Relaxed surfaces of Tl2Cd7Te10 (C2)

Miller indices refer to the conventional cell with roughly a = 14.4 Å, b = 6.4 Å, c = 14.4 Å, beta = 90.2°. A slab's termination, or an adsorbate's site, needn't be the most stable one. Unless it was free, the lattice is the bulk crystal's, which may come from another functional.

A (201) slab (14 Cd, 20 Te and 4 Tl atoms), relaxed in r2SCAN+rVV10:
38
Lattice="6.4274 0 0 -3.2137 16.133 0 0 0 26.7055" pbc="T T F"
Te 4.814 6.171 7.527
Te -1.118 11.145 7.47
Cd -0.424 8.562 8.184
Te 4.806 1.574 8.334
Cd -0.345 3.99 8.699
Te 1.028 12.965 8.721
Cd 3.192 11.16 9.316
Tl 2.903 15.244 9.388
Te 1.801 8.734 9.849
Cd 3.357 6.385 9.91
Te 1.784 4.123 10.464
Cd 3.477 1.812 10.788
Tl 0.002 13.517 11.49
Te -1.573 15.916 11.473
Te -1.682 11.205 11.752
Cd 0.144 9.036 12.115
Te 4.9 6.763 12.276
Cd 0.002 4.433 12.634
Te 5.091 2.044 13.135
Te 1.878 14.089 13.57
Cd 3.215 11.7 14.072
Te 1.686 9.37 14.43
Cd 3.357 7.097 14.59
Te 1.531 4.928 14.954
Te 1.641 0.217 15.232
Tl 3.215 2.616 15.215
Cd 0.264 14.321 15.918
Te -1.43 12.01 16.241
Cd 0.143 9.748 16.796
Te -1.413 7.399 16.857
Tl 6.117 0.889 17.317
Cd -0.022 4.973 17.389
Te 4.242 3.168 17.985
Cd 2.869 12.143 18.006
Te 1.592 14.559 18.371
Cd 2.79 7.571 18.521
Te 2.096 4.988 19.235
Te 1.6 9.962 19.178

A (10-3) slab (35 Cd, 50 Te and 10 Tl atoms), relaxed in r2SCAN+rVV10:
95
Lattice="6.4274 0 0 0 45.6227 0 0 0 24.1174" pbc="T T F"
Te 4.789 27.433 6.727
Te 4.828 32.185 6.825
Te 4.797 22.776 6.914
Te 4.846 36.85 7.13
Te 4.877 18.151 7.174
Te 4.868 13.555 7.28
Te 4.833 0.37 7.515
Cd 3.594 29.798 7.541
Te 4.849 41.411 7.538
Cd 3.548 25.128 7.683
Cd 3.572 34.473 7.743
Te 5.111 4.84 7.867
Cd 3.575 20.477 7.897
Cd 3.556 15.866 8.035
Te 4.548 7.63 8.093
Tl 4.114 10.768 8.131
Cd 3.493 39.045 8.17
Cd 3.56 43.751 8.412
Tl 3.52 2.53 8.689
Cd 6.263 27.47 9.109
Cd 6.258 22.792 9.294
Te 1.414 29.817 9.261
Cd 6.117 32.089 9.307
Te 1.421 25.152 9.47
Te 1.42 34.391 9.51
Cd 6.224 18.216 9.635
Cd 6.221 36.769 9.579
Te 1.413 11.109 9.703
Cd 6.289 13.506 9.697
Te 1.473 20.525 9.696
Te 1.979 6.633 9.845
Te 1.429 15.887 9.803
Tl 6.426 41.217 9.956
Cd 6.421 8.64 10.083
Te 1.596 38.865 10.141
Te 1.329 43.778 10.09
Te 1.224 1.943 10.256
Tl 0.091 4.644 10.553
Te 4.567 27.558 11.421
Cd 2.949 29.927 11.615
Te 4.789 22.855 11.739
Cd 3.124 25.101 11.732
Te 4.884 31.958 11.841
Tl 3.173 34.241 11.842
Te 4.568 36.742 11.927
Cd 2.992 11.313 12.029
Te 4.691 18.335 12.042
Te 4.691 13.61 12.075
Cd 3.118 15.972 12.059
Cd 2.992 20.632 12.089
Te 4.568 40.826 12.19
Tl 3.173 43.327 12.276
Te 4.884 45.61 12.276
Cd 3.124 6.843 12.385
Te 4.789 9.09 12.378
Cd 2.949 2.018 12.502
Te 4.567 4.387 12.696
Tl 0.091 27.301 13.564
Te 1.224 30.002 13.862
Cd 6.421 23.305 14.035
Te 1.329 33.79 14.028
Te 1.596 38.703 13.977
Tl 6.426 36.35 14.161
Te 1.429 16.058 14.315
Te 1.979 25.312 14.272
Te 1.473 11.42 14.422
Cd 6.289 18.439 14.421
Te 1.413 20.836 14.414
Cd 6.224 13.729 14.483
Cd 6.221 40.799 14.538
Te 1.421 6.793 14.648
Te 1.42 43.177 14.607
Cd 6.258 9.153 14.823
Cd 6.117 45.478 14.811
Te 1.414 2.127 14.856
Cd 6.263 4.474 15.008
Tl 3.52 29.415 15.428
Cd 3.56 33.816 15.705
Cd 3.493 38.523 15.947
Tl 4.114 21.177 15.986
Te 4.548 24.315 16.024
Cd 3.556 16.079 16.082
Cd 3.575 11.468 16.221
Te 5.111 27.105 16.25
Cd 3.548 6.817 16.434
Cd 3.572 43.094 16.374
Cd 3.594 2.147 16.576
Te 4.833 31.575 16.603
Te 4.849 36.156 16.579
Te 4.868 18.39 16.838
Te 4.877 13.794 16.944
Te 4.846 40.718 16.987
Te 4.797 9.169 17.204
Te 4.828 45.383 17.293
Te 4.789 4.512 17.391
